Relaxed crystal structures

Ba2Ir3B2 (R-3m), no spin, relaxed in r2SCAN:
{"group": "R-3m", "cell": {"a": 5.566, "c": 14.139}, "sites": [["Ba", "6c", 0, 0, 0.3753], ["Ir", "9d", 0.5, 0, 0.5], ["B", "6c", 0, 0, 0.0624]]}

Ba2RhIr2B2 (C2/m), relaxed in r2SCAN:
{"group": "C2/m", "cell": {"a": 9.733, "b": 5.532, "c": 5.708, "beta": 124.8}, "sites": [["Ba", "4i", 0.3773, 0, 0.1263], ["Rh", "2c", 0, 0, 0.5], ["Ir", "4f", 0.25, 0.25, 0.5], ["B", "4i", 0.0659, 0, 0.1856]]}

Ba2IrPt2B2 (C2/m), relaxed in r2SCAN:
{"group": "C2/m", "cell": {"a": 9.721, "b": 5.613, "c": 5.724, "beta": 124.56}, "sites": [["Ba", "4i", 0.3713, 0, 0.1234], ["Ir", "2c", 0, 0, 0.5], ["Pt", "4f", 0.25, 0.25, 0.5], ["B", "4i", 0.0506, 0, 0.1787]]}

Ba2PdPt2B2 (C2/m), relaxed in r2SCAN:
{"group": "C2/m", "cell": {"a": 9.87, "b": 5.567, "c": 5.773, "beta": 124.5}, "sites": [["Ba", "4i", 0.3777, 0, 0.1241], ["Pd", "2c", 0, 0, 0.5], ["Pt", "4f", 0.25, 0.25, 0.5], ["B", "4i", 0.0668, 0, 0.1729]]}

Ba2PdPt2B2 (Cmcm), relaxed in r2SCAN:
{"group": "Cmcm", "cell": {"a": 5.514, "b": 9.899, "c": 9.607}, "sites": [["Ba", "8f", 0, 0.333, 0.0675], ["Pd", "4c", 0, 0.824, 0.25], ["Pt", "8g", 0.2521, 0.0753, 0.25], ["B", "8f", 0, 0.0088, 0.0858]]}

Ba2Ir3B2 (P63/mmc), no spin, relaxed in r2SCAN:
{"group": "P6_3/mmc", "cell": {"a": 5.525, "c": 9.515}, "sites": [["Ba", "4f", "1/3", "2/3", 0.0699], ["Ir", "6h", 0.8288, 0.6576, 0.25], ["B", "4e", 0, 0, 0.096]]}

Ba2Rh2IrB2 (Cmcm), relaxed in r2SCAN:
{"group": "Cmcm", "cell": {"a": 5.59, "b": 9.56, "c": 9.386}, "sites": [["Ba", "8f", 0, 0.334, 0.0702], ["Ir", "4c", 0, 0.8332, 0.25], ["Rh", "8g", 0.2508, 0.0877, 0.25], ["B", "8f", 0, 0.9965, 0.0955]]}

Ba2Ir4B (F-43m), no spin, relaxed in r2SCAN:
{"group": "F-43m", "cell": {"a": 8.334}, "sites": [["Ba", "4a", 0, 0, 0], ["Ba", "4c", 0.25, 0.25, 0.25], ["Ir", "16e", 0.6116, 0.6116, 0.6116], ["B", "4d", 0.75, 0.75, 0.75]]}

Ba2Ir4B (Imm2), no spin, relaxed in r2SCAN:
{"group": "Imm2", "cell": {"a": 5.576, "b": 6.493, "c": 7.84}, "sites": [["Ba", "2a", 0, 0, 0.5], ["Ba", "2b", 0, 0.5, 0.252], ["Ir", "4c", 0.2366, 0, 0.1274], ["Ir", "4d", 0, 0.2924, 0.8439], ["B", "2a", 0, 0, 0.9141]]}

Ba2Rh2Ir2B (Imm2), relaxed in r2SCAN:
{"group": "Imm2", "cell": {"a": 5.644, "b": 6.46, "c": 7.746}, "sites": [["Ba", "2a", 0, 0, 0.5], ["Ba", "2b", 0, 0.5, 0.2567], ["Rh", "4c", 0.242, 0, 0.1279], ["Ir", "4d", 0, 0.293, 0.855], ["B", "2a", 0, 0, 0.9202]]}

Ba2Ir2Pt2B (Imm2), relaxed in r2SCAN:
{"group": "Imm2", "cell": {"a": 5.644, "b": 6.445, "c": 7.941}, "sites": [["Ba", "2a", 0, 0, 0.5], ["Ba", "2b", 0, 0.5, 0.2517], ["Pt", "4c", 0.2555, 0, 0.1243], ["Ir", "4d", 0, 0.2913, 0.8604], ["B", "2a", 0, 0, 0.9268]]}

Ba2Os2Ir2B (Imm2), relaxed in r2SCAN:
{"group": "Imm2", "cell": {"a": 5.772, "b": 6.362, "c": 7.862}, "sites": [["Ba", "2a", 0, 0, 0.5], ["Ba", "2b", 0, 0.5, 0.2564], ["Ir", "4c", 0.2311, 0, 0.1256], ["Os", "4d", 0, 0.3057, 0.8425], ["B", "2a", 0, 0, 0.9138]]}
